Relaxed structures from a DFT study of the hcp Ru(0001) / Zr-terminated CrB-type ZrSi(010) junction

They can include metastable forms and reference structures, such as a clean host or a free molecule. Learned potentials proposed many of the starting structures, and made any amorphous part.

The stack (Ru75Si35Zr35), relaxed in r2SCAN under constraints:
145
Lattice="8.268 0 0 1.5078 11.7432 0 0 0 35" pbc="T T F"
Ru 2.775 1.569 6.5
Ru 5.531 1.569 6.5
Ru 8.287 1.569 6.5
Ru 1.423 3.917 6.5
Ru 4.179 3.917 6.5
Ru 6.935 3.917 6.5
Ru 2.827 6.266 6.5
Ru 5.583 6.266 6.5
Ru 8.339 6.266 6.5
Ru 1.475 8.614 6.5
Ru 4.231 8.614 6.5
Ru 6.987 8.614 6.5
Ru 2.879 10.963 6.5
Ru 5.635 10.963 6.5
Ru 8.391 10.963 6.5
Ru 1.402 2.346 8.618
Ru 4.158 2.346 8.618
Ru 6.914 2.346 8.618
Ru 2.806 4.694 8.618
Ru 5.562 4.694 8.618
Ru 8.318 4.694 8.618
Ru 1.454 7.043 8.618
Ru 4.21 7.043 8.618
Ru 6.966 7.043 8.618
Ru 2.858 9.392 8.618
Ru 5.614 9.392 8.618
Ru 8.37 9.392 8.618
Ru 4.262 11.74 8.618
Ru 7.018 11.74 8.618
Ru 9.774 11.74 8.618
Ru 2.764 1.574 10.733
Ru 5.53 1.562 10.726
Ru 8.288 1.571 10.737
Ru 1.432 3.92 10.743
Ru 4.176 3.929 10.732
Ru 6.942 3.912 10.737
Ru 2.853 6.273 10.736
Ru 5.574 6.276 10.74
Ru 8.334 6.269 10.731
Ru 1.463 8.616 10.73
Ru 4.26 8.602 10.747
Ru 6.979 8.621 10.739
Ru 2.881 10.971 10.726
Ru 5.638 10.954 10.738
Ru 8.395 10.967 10.74
Ru 2.737 0.008 12.814
Ru 4.145 2.345 12.807
Ru 6.891 2.325 12.847
Ru 5.57 4.714 12.832
Ru 8.321 4.707 12.829
Ru 1.48 7.014 12.806
Ru 2.888 9.395 12.777
Ru 1.404 2.351 12.887
Ru 2.807 4.733 12.874
Ru 6.957 7.066 12.854
Ru 5.624 9.376 12.935
Ru 8.318 9.429 12.854
Ru 7.036 11.718 12.851
Ru 9.76 11.729 12.862
Ru 4.195 7.054 12.96
Ru 1.483 8.642 14.735
Ru 5.478 1.528 14.872
Ru 8.284 1.57 14.934
Ru 1.411 3.928 14.938
Ru 4.185 3.885 14.874
Ru 6.954 3.901 14.941
Ru 8.357 6.317 14.864
Ru 2.9 10.923 14.876
Ru 5.589 11.036 14.899
Ru 2.779 1.613 14.988
Ru 5.672 6.24 14.958
Ru 7.029 8.584 15.095
Ru 4.193 8.691 15.066
Ru 2.722 6.298 15.191
Ru 8.5 11.009 15.412
Si 5.525 4.531 16.823
Si 0.583 2.828 16.982
Zr 1.358 8.675 17.227
Zr 1.428 0.303 17.272
Zr 6.397 1.968 17.281
Zr 3.048 3.672 17.318
Zr 8.016 5.341 17.285
Zr 4.68 7.066 17.287
Zr 6.292 10.339 17.279
Si 3.898 1.149 17.793
Si 2.246 6.17 17.903
Si 7.16 7.857 17.883
Si 3.811 9.541 17.852
Si 8.746 11.192 17.911
Si 8.068 1.176 19.412
Si 4.737 2.859 19.397
Si 1.391 4.465 19.431
Si 6.318 6.149 19.424
Si 3.022 7.866 19.476
Si 7.948 9.532 19.479
Si 4.62 11.216 19.455
Zr 5.574 0.318 20.138
Zr 2.265 1.978 20.131
Zr 7.198 3.664 20.116
Zr 8.812 7.012 20.136
Zr 5.485 8.699 20.146
Zr 2.151 10.375 20.139
Zr 3.867 5.346 20.159
Zr 8.051 1.144 22.212
Zr 4.724 2.821 22.221
Zr 1.401 4.509 22.219
Zr 6.345 6.182 22.228
Zr 3.013 7.855 22.228
Zr 7.951 9.536 22.225
Zr 4.62 11.216 22.229
Si 5.584 0.31 22.9
Si 2.251 1.989 22.893
Si 7.198 3.663 22.883
Si 3.876 5.338 22.904
Si 8.811 7.02 22.901
Si 5.482 8.697 22.905
Si 2.151 10.375 22.901
Si 1.451 0.309 24.468
Si 6.391 1.987 24.468
Si 3.062 3.664 24.468
Si 8.002 5.342 24.468
Si 4.674 7.019 24.468
Si 1.346 8.697 24.468
Si 6.286 10.375 24.468
Zr 3.921 1.148 25.151
Zr 0.592 2.825 25.151
Zr 5.532 4.503 25.151
Zr 2.204 6.181 25.151
Zr 7.144 7.858 25.151
Zr 3.816 9.536 25.151
Zr 8.756 11.213 25.151
Zr 1.451 0.309 27.23
Zr 6.391 1.987 27.23
Zr 3.062 3.664 27.23
Zr 8.002 5.342 27.23
Zr 4.674 7.019 27.23
Zr 1.346 8.697 27.23
Zr 6.286 10.375 27.23
Si 3.921 1.148 27.912
Si 0.592 2.825 27.912
Si 5.532 4.503 27.912
Si 2.204 6.181 27.912
Si 7.144 7.858 27.912
Si 3.816 9.536 27.912
Si 8.756 11.213 27.912

The stack (Ru75Si35Zr35), relaxed in r2SCAN under constraints:
145
Lattice="8.268 0 0 1.5078 11.7432 0 0 0 35" pbc="T T F"
Ru 2.775 1.569 6.5
Ru 5.531 1.569 6.5
Ru 8.287 1.569 6.5
Ru 1.423 3.917 6.5
Ru 4.179 3.917 6.5
Ru 6.935 3.917 6.5
Ru 2.827 6.266 6.5
Ru 5.583 6.266 6.5
Ru 8.339 6.266 6.5
Ru 1.475 8.614 6.5
Ru 4.231 8.614 6.5
Ru 6.987 8.614 6.5
Ru 2.879 10.963 6.5
Ru 5.635 10.963 6.5
Ru 8.391 10.963 6.5
Ru 1.402 2.346 8.618
Ru 4.158 2.346 8.618
Ru 6.914 2.346 8.618
Ru 2.806 4.694 8.618
Ru 5.562 4.694 8.618
Ru 8.318 4.694 8.618
Ru 1.454 7.043 8.618
Ru 4.21 7.043 8.618
Ru 6.966 7.043 8.618
Ru 2.858 9.392 8.618
Ru 5.614 9.392 8.618
Ru 8.37 9.392 8.618
Ru 4.262 11.74 8.618
Ru 7.018 11.74 8.618
Ru 9.774 11.74 8.618
Ru 2.769 1.575 10.743
Ru 5.534 1.572 10.718
Ru 8.299 1.563 10.745
Ru 1.424 3.91 10.745
Ru 4.173 3.927 10.73
Ru 6.932 3.92 10.734
Ru 2.84 6.265 10.731
Ru 5.574 6.272 10.736
Ru 8.329 6.268 10.729
Ru 1.462 8.622 10.724
Ru 4.238 8.607 10.737
Ru 6.992 8.616 10.743
Ru 2.882 10.979 10.735
Ru 5.629 10.955 10.736
Ru 8.416 10.959 10.74
Ru 4.136 2.344 12.819
Ru 6.907 2.355 12.82
Ru 5.548 4.706 12.849
Ru 8.297 4.703 12.82
Ru 1.462 7.041 12.791
Ru 2.854 9.41 12.798
Ru 7.07 11.727 12.785
Ru 2.732 0.028 12.854
Ru 1.417 2.334 12.907
Ru 2.786 4.711 12.87
Ru 4.179 7.047 12.909
Ru 6.955 7.065 12.869
Ru 5.626 9.327 12.857
Ru 8.325 9.424 12.891
Ru 1.505 11.726 12.912
Ru 5.536 1.528 14.805
Ru 1.48 8.636 14.791
Ru 5.703 10.945 14.758
Ru 8.242 1.612 14.947
Ru 1.353 3.932 14.933
Ru 4.141 3.851 14.902
Ru 5.588 6.259 14.936
Ru 8.371 6.322 14.853
Ru 6.905 3.932 14.993
Ru 4.169 8.693 14.958
Ru 2.973 10.942 14.976
Ru 2.726 6.296 15.056
Ru 2.922 1.497 15.305
Ru 6.888 8.531 15.33
Ru 8.41 11.037 15.349
Si 5.239 4.758 16.835
Si 8.458 3.101 16.947
Zr 9.218 8.939 17.249
Zr 5.876 10.645 17.242
Zr 0.997 0.544 17.292
Zr 5.979 2.223 17.263
Zr 2.709 3.937 17.31
Zr 7.66 5.641 17.289
Zr 4.347 7.29 17.263
Si 3.42 9.786 17.792
Si 3.461 1.428 17.889
Si 1.888 6.422 17.877
Si 6.774 8.145 17.908
Si 8.337 11.441 17.9
Si 7.668 1.429 19.418
Si 4.33 3.124 19.421
Si 1.01 4.718 19.414
Si 5.932 6.417 19.424
Si 4.199 11.465 19.449
Si 2.646 8.122 19.454
Si 7.557 9.794 19.483
Zr 5.169 0.574 20.132
Zr 6.801 3.923 20.098
Zr 8.436 7.27 20.133
Zr 5.092 8.965 20.134
Zr 1.751 10.623 20.136
Zr 1.857 2.237 20.153
Zr 3.478 5.61 20.157
Zr 7.647 1.401 22.214
Zr 4.323 3.075 22.219
Zr 1.003 4.765 22.219
Zr 5.948 6.443 22.219
Zr 2.617 8.111 22.227
Zr 7.552 9.793 22.221
Zr 4.219 11.474 22.219
Si 5.182 0.565 22.897
Si 1.849 2.246 22.899
Si 6.797 3.921 22.874
Si 3.478 5.594 22.902
Si 8.413 7.276 22.897
Si 5.083 8.955 22.898
Si 1.752 10.63 22.898
Si 1.049 0.565 24.466
Si 5.989 2.243 24.466
Si 2.661 3.921 24.466
Si 7.601 5.598 24.466
Si 4.273 7.276 24.466
Si 9.213 8.953 24.466
Si 5.885 10.631 24.466
Zr 3.519 1.404 25.148
Zr 8.459 3.082 25.148
Zr 5.131 4.759 25.148
Zr 1.803 6.437 25.148
Zr 6.743 8.115 25.148
Zr 3.415 9.792 25.148
Zr 8.355 11.47 25.148
Zr 1.049 0.565 27.228
Zr 5.989 2.243 27.228
Zr 2.661 3.921 27.228
Zr 7.601 5.598 27.228
Zr 4.273 7.276 27.228
Zr 9.213 8.953 27.228
Zr 5.885 10.631 27.228
Si 3.519 1.404 27.91
Si 8.459 3.082 27.91
Si 5.131 4.759 27.91
Si 1.803 6.437 27.91
Si 6.743 8.115 27.91
Si 3.415 9.792 27.91
Si 8.355 11.47 27.91

The stack (Ru75Si35Zr35), relaxed in r2SCAN under constraints:
145
Lattice="8.268 0 0 1.5078 11.7432 0 0 0 35" pbc="T T F"
Ru 2.775 1.569 6.5
Ru 5.531 1.569 6.5
Ru 8.287 1.569 6.5
Ru 1.423 3.917 6.5
Ru 4.179 3.917 6.5
Ru 6.935 3.917 6.5
Ru 2.827 6.266 6.5
Ru 5.583 6.266 6.5
Ru 8.339 6.266 6.5
Ru 1.475 8.614 6.5
Ru 4.231 8.614 6.5
Ru 6.987 8.614 6.5
Ru 2.879 10.963 6.5
Ru 5.635 10.963 6.5
Ru 8.391 10.963 6.5
Ru 1.402 2.346 8.618
Ru 4.158 2.346 8.618
Ru 6.914 2.346 8.618
Ru 2.806 4.694 8.618
Ru 5.562 4.694 8.618
Ru 8.318 4.694 8.618
Ru 1.454 7.043 8.618
Ru 4.21 7.043 8.618
Ru 6.966 7.043 8.618
Ru 2.858 9.392 8.618
Ru 5.614 9.392 8.618
Ru 8.37 9.392 8.618
Ru 4.262 11.74 8.618
Ru 7.018 11.74 8.618
Ru 9.774 11.74 8.618
Ru 2.773 1.581 10.732
Ru 5.538 1.564 10.738
Ru 8.296 1.572 10.744
Ru 1.449 3.924 10.736
Ru 4.171 3.927 10.741
Ru 6.931 3.921 10.732
Ru 2.856 6.253 10.747
Ru 5.576 6.271 10.739
Ru 8.327 6.267 10.731
Ru 1.477 8.623 10.726
Ru 4.234 8.605 10.737
Ru 6.992 8.619 10.74
Ru 2.868 10.969 10.733
Ru 5.634 10.957 10.725
Ru 8.392 10.965 10.737
Ru 4.166 2.365 12.834
Ru 6.917 2.359 12.83
Ru 8.344 4.666 12.808
Ru 1.484 7.048 12.778
Ru 2.84 9.402 12.815
Ru 5.634 9.37 12.846
Ru 4.25 11.739 12.807
Ru 6.997 11.721 12.847
Ru 0.001 0.002 12.888
Ru 1.403 2.385 12.876
Ru 5.554 4.717 12.857
Ru 4.221 7.026 12.932
Ru 6.915 7.08 12.855
Ru 8.358 9.38 12.863
Ru 2.791 4.705 12.96
Ru 8.348 6.295 14.741
Ru 2.779 1.531 14.876
Ru 5.552 1.553 14.945
Ru 8.275 1.578 14.939
Ru 6.955 3.969 14.867
Ru 1.5 8.575 14.881
Ru 4.191 8.685 14.893
Ru 5.588 10.921 14.867
Ru 8.389 10.966 14.935
Ru 4.266 3.895 14.96
Ru 2.885 11.005 14.986
Ru 5.623 6.237 15.098
Ru 2.79 6.343 15.064
Ru 1.321 3.952 15.185
Ru 7.095 8.662 15.423
Si 4.11 2.193 16.816
Si 7.429 0.491 16.982
Zr 8.208 6.334 17.232
Zr 1.632 1.329 17.324
Zr 6.598 3.004 17.291
Zr 3.264 4.726 17.293
Zr 4.872 8.003 17.284
Zr 1.519 9.707 17.278
Zr 6.48 11.371 17.284
Si 3.985 10.553 17.833
Si 0.83 3.829 17.909
Si 5.742 5.519 17.895
Si 2.393 7.203 17.861
Si 7.328 8.852 17.918
Si 3.319 0.52 19.412
Si 8.242 2.124 19.439
Si 4.9 3.81 19.434
Si 8.158 10.581 19.419
Si 1.605 5.526 19.485
Si 6.53 7.193 19.488
Si 3.201 8.874 19.469
Zr 5.781 1.325 20.127
Zr 7.395 4.671 20.146
Zr 9.001 8.036 20.149
Zr 2.355 11.381 20.146
Zr 2.45 3.008 20.17
Zr 4.067 6.359 20.157
Zr 5.665 9.722 20.15
Zr 3.306 0.481 22.235
Zr 8.251 2.169 22.231
Zr 4.927 3.842 22.239
Zr 1.595 5.515 22.239
Zr 6.533 7.196 22.235
Zr 3.202 8.875 22.241
Zr 8.14 10.547 22.223
Si 5.78 1.324 22.894
Si 2.457 2.998 22.915
Si 7.393 4.68 22.912
Si 4.064 6.357 22.916
Si 9 8.035 22.912
Si 5.674 9.713 22.912
Si 2.34 11.393 22.906
Si 1.645 1.324 24.481
Si 6.585 3.002 24.481
Si 3.257 4.68 24.481
Si 8.197 6.357 24.481
Si 4.869 8.035 24.481
Si 1.541 9.712 24.481
Si 6.481 11.39 24.481
Zr 7.443 0.486 25.163
Zr 4.115 2.163 25.163
Zr 0.787 3.841 25.163
Zr 5.727 5.518 25.163
Zr 2.399 7.196 25.163
Zr 7.339 8.874 25.163
Zr 4.011 10.551 25.163
Zr 1.645 1.324 27.242
Zr 6.585 3.002 27.242
Zr 3.257 4.68 27.242
Zr 8.197 6.357 27.242
Zr 4.869 8.035 27.242
Zr 1.541 9.712 27.242
Zr 6.481 11.39 27.242
Si 7.443 0.486 27.925
Si 4.115 2.163 27.925
Si 0.787 3.841 27.925
Si 5.727 5.518 27.925
Si 2.399 7.196 27.925
Si 7.339 8.874 27.925
Si 4.011 10.551 27.925

The stack (Ru75Si34Zr34), relaxed in r2SCAN under constraints:
143
Lattice="8.268 0 0 1.5078 11.7432 0 0 0 35" pbc="T T F"
Ru 2.775 1.569 6.5
Ru 5.531 1.569 6.5
Ru 8.287 1.569 6.5
Ru 1.423 3.917 6.5
Ru 4.179 3.917 6.5
Ru 6.935 3.917 6.5
Ru 2.827 6.266 6.5
Ru 5.583 6.266 6.5
Ru 8.339 6.266 6.5
Ru 1.475 8.614 6.5
Ru 4.231 8.614 6.5
Ru 6.987 8.614 6.5
Ru 2.879 10.963 6.5
Ru 5.635 10.963 6.5
Ru 8.391 10.963 6.5
Ru 1.402 2.346 8.618
Ru 4.158 2.346 8.618
Ru 6.914 2.346 8.618
Ru 2.806 4.694 8.618
Ru 5.562 4.694 8.618
Ru 8.318 4.694 8.618
Ru 1.454 7.043 8.618
Ru 4.21 7.043 8.618
Ru 6.966 7.043 8.618
Ru 2.858 9.392 8.618
Ru 5.614 9.392 8.618
Ru 8.37 9.392 8.618
Ru 4.262 11.74 8.618
Ru 7.018 11.74 8.618
Ru 9.774 11.74 8.618
Ru 2.808 1.561 10.714
Ru 5.523 1.56 10.729
Ru 8.271 1.563 10.721
Ru 1.424 3.931 10.709
Ru 4.195 3.91 10.736
Ru 6.919 3.922 10.726
Ru 2.827 6.284 10.727
Ru 5.581 6.264 10.74
Ru 8.336 6.283 10.724
Ru 1.465 8.632 10.744
Ru 4.239 8.625 10.741
Ru 6.979 8.614 10.748
Ru 2.893 10.965 10.736
Ru 5.636 10.956 10.747
Ru 8.375 10.955 10.74
Ru 1.443 2.331 12.724
Ru 6.877 2.378 12.812
Ru 2.814 4.736 12.793
Ru 8.275 4.717 12.814
Ru 1.457 7.05 12.841
Ru 4.181 7.054 12.82
Ru 9.757 11.709 12.813
Ru 2.809 0.015 12.883
Ru 4.175 2.345 12.904
Ru 5.583 4.682 12.881
Ru 6.967 7.029 12.871
Ru 2.88 9.403 12.884
Ru 5.603 9.417 12.877
Ru 8.349 9.395 12.92
Ru 6.978 11.72 12.876
Ru 8.336 1.637 14.716
Ru 1.423 3.884 14.716
Ru 5.516 6.224 14.936
Ru 2.876 11.093 14.919
Ru 5.617 1.527 14.977
Ru 2.756 1.658 15.042
Ru 4.117 3.992 14.95
Ru 8.418 6.244 14.982
Ru 6.906 8.546 14.972
Ru 1.514 8.614 14.986
Ru 4.275 8.581 14.973
Ru 8.389 11.016 14.989
Ru 2.843 6.279 15.053
Ru 7.033 3.852 15.306
Ru 5.619 10.889 15.442
Si 4.165 5.627 17.047
Si 1.504 7.094 16.991
Si 2.971 0.53 17.079
Zr 8.218 0.939 17.099
Zr 1.725 4.314 17.144
Zr 8.147 9.405 17.11
Zr 2.982 9.807 17.109
Si 5.481 0.137 17.225
Zr 4.847 2.805 17.173
Zr 6.896 6.18 17.165
Si 5.486 8.801 17.28
Si 7.442 3.529 17.73
Si 1.717 0.065 19.113
Si 4.958 6.878 19.072
Si 1.619 8.511 19.15
Si 6.588 1.81 19.209
Si 6.51 10.226 19.182
Si 3.283 3.475 19.276
Si 8.281 5.178 19.281
Zr 2.49 6.02 19.799
Zr 9.02 11.014 19.807
Zr 4.144 0.975 19.873
Zr 0.825 2.618 19.926
Zr 5.782 4.356 19.929
Zr 7.387 7.723 19.907
Zr 4.103 9.317 19.953
Zr 4.935 6.838 21.936
Zr 1.715 0.12 21.951
Zr 6.638 1.809 21.968
Zr 3.316 3.488 21.992
Zr 8.261 5.154 21.997
Zr 1.609 8.509 21.952
Zr 6.546 10.194 21.964
Si 4.172 0.968 22.637
Si 2.465 6.002 22.607
Si 7.404 7.675 22.641
Si 9.017 11.029 22.611
Si 0.849 2.636 22.652
Si 5.783 4.327 22.653
Si 4.074 9.35 22.664
Si 8.31 0.965 24.219
Si 4.982 2.643 24.219
Si 1.654 4.321 24.219
Si 6.594 5.998 24.219
Si 3.265 7.676 24.219
Si 8.205 9.354 24.219
Si 4.877 11.031 24.219
Zr 5.84 0.127 24.902
Zr 2.512 1.804 24.902
Zr 7.452 3.482 24.902
Zr 4.124 5.16 24.902
Zr 9.064 6.837 24.902
Zr 5.735 8.515 24.902
Zr 2.407 10.192 24.902
Zr 8.31 0.965 26.981
Zr 4.982 2.643 26.981
Zr 1.654 4.321 26.981
Zr 6.594 5.998 26.981
Zr 3.265 7.676 26.981
Zr 8.205 9.354 26.981
Zr 4.877 11.031 26.981
Si 5.84 0.127 27.663
Si 2.512 1.804 27.663
Si 7.452 3.482 27.663
Si 4.124 5.16 27.663
Si 9.064 6.837 27.663
Si 5.735 8.515 27.663
Si 2.407 10.192 27.663

The stack (Ru75Si34Zr34), relaxed in r2SCAN under constraints:
143
Lattice="8.268 0 0 1.5078 11.7432 0 0 0 35" pbc="T T F"
Ru 2.775 1.569 6.5
Ru 5.531 1.569 6.5
Ru 8.287 1.569 6.5
Ru 1.423 3.917 6.5
Ru 4.179 3.917 6.5
Ru 6.935 3.917 6.5
Ru 2.827 6.266 6.5
Ru 5.583 6.266 6.5
Ru 8.339 6.266 6.5
Ru 1.475 8.614 6.5
Ru 4.231 8.614 6.5
Ru 6.987 8.614 6.5
Ru 2.879 10.963 6.5
Ru 5.635 10.963 6.5
Ru 8.391 10.963 6.5
Ru 1.402 2.346 8.618
Ru 4.158 2.346 8.618
Ru 6.914 2.346 8.618
Ru 2.806 4.694 8.618
Ru 5.562 4.694 8.618
Ru 8.318 4.694 8.618
Ru 1.454 7.043 8.618
Ru 4.21 7.043 8.618
Ru 6.966 7.043 8.618
Ru 2.858 9.392 8.618
Ru 5.614 9.392 8.618
Ru 8.37 9.392 8.618
Ru 4.262 11.74 8.618
Ru 7.018 11.74 8.618
Ru 9.774 11.74 8.618
Ru 2.805 1.56 10.731
Ru 5.525 1.572 10.726
Ru 8.28 1.57 10.715
Ru 1.423 3.929 10.71
Ru 4.197 3.911 10.74
Ru 6.923 3.932 10.73
Ru 2.838 6.28 10.738
Ru 5.582 6.263 10.749
Ru 8.338 6.282 10.727
Ru 1.467 8.626 10.737
Ru 4.239 8.625 10.741
Ru 8.384 10.948 10.74
Ru 2.9 10.961 10.737
Ru 5.632 10.961 10.735
Ru 6.984 8.615 10.752
Ru 1.444 2.322 12.749
Ru 5.509 0.011 12.817
Ru 6.886 2.383 12.814
Ru 2.822 4.724 12.792
Ru 8.284 4.72 12.823
Ru 1.462 7.057 12.843
Ru 4.197 7.069 12.833
Ru 1.513 11.724 12.795
Ru 2.762 0.033 12.923
Ru 4.146 2.34 12.911
Ru 5.583 4.684 12.909
Ru 6.965 7.033 12.879
Ru 2.871 9.396 12.871
Ru 5.597 9.392 12.887
Ru 8.363 9.379 12.9
Ru 8.325 1.617 14.746
Ru 1.438 3.889 14.716
Ru 5.645 1.543 14.944
Ru 4.118 3.977 14.95
Ru 2.802 10.957 14.943
Ru 5.726 10.983 14.943
Ru 8.4 11.007 14.946
Ru 5.506 6.231 14.966
Ru 8.432 6.229 14.986
Ru 1.539 8.6 14.967
Ru 6.911 8.567 14.983
Ru 4.253 8.669 15.032
Ru 2.849 6.292 15.052
Ru 2.672 1.594 15.268
Ru 7.036 3.874 15.251
Si 4.144 5.562 17.033
Si 1.572 7.093 16.988
Si 5.515 0.067 17.054
Zr 8.174 0.863 17.124
Zr 8.269 9.368 17.093
Zr 4.358 10.934 17.13
Zr 4.849 2.742 17.169
Zr 1.634 4.345 17.155
Zr 6.895 6.109 17.174
Si 5.52 8.475 17.292
Si 7.371 3.496 17.744
Si 2.398 1.775 17.779
Si 4.863 6.845 19.072
Si 6.391 10.168 19.055
Si 6.513 1.772 19.232
Si 1.522 8.472 19.173
Si 1.553 0.084 19.308
Si 3.234 3.461 19.291
Si 8.194 5.15 19.32
Zr 2.393 5.998 19.802
Zr 4.064 0.909 19.9
Zr 5.702 4.33 19.925
Zr 7.291 7.69 19.925
Zr 3.965 9.306 19.923
Zr 8.878 10.979 19.858
Zr 0.735 2.617 19.959
Zr 4.83 6.812 21.945
Zr 6.422 10.155 21.942
Zr 1.595 0.093 22.014
Zr 6.534 1.78 21.995
Zr 3.211 3.449 22.009
Zr 8.155 5.125 22.024
Zr 1.492 8.477 21.977
Si 2.361 5.971 22.622
Si 8.891 10.995 22.638
Si 4.07 0.927 22.661
Si 0.74 2.609 22.687
Si 5.676 4.297 22.666
Si 7.291 7.647 22.661
Si 3.964 9.318 22.66
Si 8.202 0.932 24.236
Si 4.874 2.61 24.236
Si 1.546 4.287 24.236
Si 6.486 5.965 24.236
Si 3.158 7.643 24.236
Si 8.098 9.32 24.236
Si 4.77 10.998 24.236
Zr 5.732 0.093 24.919
Zr 2.404 1.771 24.919
Zr 7.344 3.449 24.919
Zr 4.016 5.126 24.919
Zr 8.956 6.804 24.919
Zr 5.628 8.481 24.919
Zr 2.3 10.159 24.919
Zr 8.202 0.932 26.998
Zr 4.874 2.61 26.998
Zr 1.546 4.287 26.998
Zr 6.486 5.965 26.998
Zr 3.158 7.643 26.998
Zr 8.098 9.32 26.998
Zr 4.77 10.998 26.998
Si 5.732 0.093 27.68
Si 2.404 1.771 27.68
Si 7.344 3.449 27.68
Si 4.016 5.126 27.68
Si 8.956 6.804 27.68
Si 5.628 8.481 27.68
Si 2.3 10.159 27.68

The stack (Ru74Si34Zr34), relaxed in r2SCAN under constraints:
142
Lattice="8.268 0 0 1.5078 11.7432 0 0 0 35" pbc="T T F"
Ru 2.775 1.569 6.5
Ru 5.531 1.569 6.5
Ru 8.287 1.569 6.5
Ru 1.423 3.917 6.5
Ru 4.179 3.917 6.5
Ru 6.935 3.917 6.5
Ru 2.827 6.266 6.5
Ru 5.583 6.266 6.5
Ru 8.339 6.266 6.5
Ru 1.475 8.614 6.5
Ru 4.231 8.614 6.5
Ru 6.987 8.614 6.5
Ru 2.879 10.963 6.5
Ru 5.635 10.963 6.5
Ru 8.391 10.963 6.5
Ru 1.402 2.346 8.618
Ru 4.158 2.346 8.618
Ru 6.914 2.346 8.618
Ru 2.806 4.694 8.618
Ru 5.562 4.694 8.618
Ru 8.318 4.694 8.618
Ru 1.454 7.043 8.618
Ru 4.21 7.043 8.618
Ru 6.966 7.043 8.618
Ru 2.858 9.392 8.618
Ru 5.614 9.392 8.618
Ru 8.37 9.392 8.618
Ru 4.262 11.74 8.618
Ru 7.018 11.74 8.618
Ru 9.774 11.74 8.618
Ru 2.774 1.586 10.738
Ru 8.293 1.576 10.75
Ru 4.166 3.904 10.744
Ru 6.933 3.917 10.742
Ru 2.821 6.244 10.722
Ru 5.612 6.261 10.73
Ru 8.338 6.27 10.729
Ru 1.459 8.612 10.727
Ru 4.228 8.615 10.706
Ru 7.021 8.602 10.725
Ru 2.868 10.982 10.724
Ru 5.633 10.98 10.722
Ru 8.402 10.963 10.739
Ru 5.533 1.59 10.752
Ru 1.427 3.911 10.769
Ru 5.677 9.384 12.74
Ru 2.724 0.035 12.839
Ru 5.507 0.008 12.795
Ru 5.527 4.697 12.844
Ru 8.349 4.693 12.843
Ru 1.478 7.042 12.814
Ru 4.21 7.016 12.767
Ru 2.823 9.412 12.777
Ru 8.263 0.01 12.908
Ru 6.933 2.343 12.864
Ru 1.396 2.362 12.898
Ru 4.134 2.354 12.92
Ru 2.786 4.69 12.867
Ru 6.968 7.077 12.893
Ru 8.36 9.387 12.916
Ru 4.26 8.643 14.683
Ru 5.595 10.894 14.774
Ru 6.932 3.995 14.854
Ru 8.436 6.319 14.916
Ru 5.533 1.61 14.98
Ru 2.886 6.32 15.025
Ru 5.519 6.251 14.969
Ru 1.606 8.585 14.952
Ru 2.909 10.912 14.967
Ru 8.331 11.046 14.968
Ru 2.826 1.515 15.094
Ru 8.242 1.558 15.114
Ru 4.218 3.893 15.065
Ru 6.938 8.684 15.192
Zr 1.369 3.933 15.567
Si 1.309 0.443 16.936
Si 4.231 5.521 17
Si 1.574 6.925 16.974
Zr 4.394 0.02 17.099
Zr 6.056 3.262 17.13
Zr 7.12 6.46 17.108
Zr 4.036 8.299 17.116
Zr 9.148 9.801 17.145
Si 7.127 0.772 17.185
Si 3.237 2.608 17.373
Si 6.579 9.106 17.678
Si 0.81 5.751 19.034
Si 2.55 0.757 19.054
Si 4.199 4.169 19.081
Si 7.548 2.393 19.195
Si 5.762 7.44 19.241
Si 2.504 9.17 19.228
Si 7.457 10.81 19.188
Zr 5.013 1.624 19.742
Zr 1.721 3.293 19.757
Zr 3.272 6.613 19.753
Zr 1.64 11.662 19.81
Zr 6.688 4.893 19.879
Zr 8.271 8.263 19.872
Zr 4.964 10.001 19.887
Zr 2.566 0.762 21.882
Zr 7.507 2.417 21.931
Zr 4.175 4.111 21.878
Zr 0.856 5.785 21.889
Zr 2.472 9.136 21.944
Zr 7.414 10.813 21.927
Zr 5.794 7.471 21.954
Si 5.033 1.593 22.554
Si 1.713 3.27 22.556
Si 6.652 4.942 22.596
Si 3.322 6.619 22.555
Si 8.272 8.296 22.596
Si 4.935 9.989 22.604
Si 1.616 11.653 22.578
Si 0.908 1.59 24.165
Si 5.848 3.268 24.165
Si 2.52 4.945 24.165
Si 7.46 6.623 24.165
Si 4.132 8.3 24.165
Si 9.072 9.978 24.165
Si 5.744 11.656 24.165
Zr 6.706 0.751 24.848
Zr 3.378 2.429 24.848
Zr 8.318 4.106 24.848
Zr 4.99 5.784 24.848
Zr 1.662 7.462 24.848
Zr 6.602 9.139 24.848
Zr 3.274 10.817 24.848
Zr 0.908 1.59 26.927
Zr 5.848 3.268 26.927
Zr 2.52 4.945 26.927
Zr 7.46 6.623 26.927
Zr 4.132 8.3 26.927
Zr 9.072 9.978 26.927
Zr 5.744 11.656 26.927
Si 6.706 0.751 27.609
Si 3.378 2.429 27.609
Si 8.318 4.106 27.609
Si 4.99 5.784 27.609
Si 1.662 7.462 27.609
Si 6.602 9.139 27.609
Si 3.274 10.817 27.609
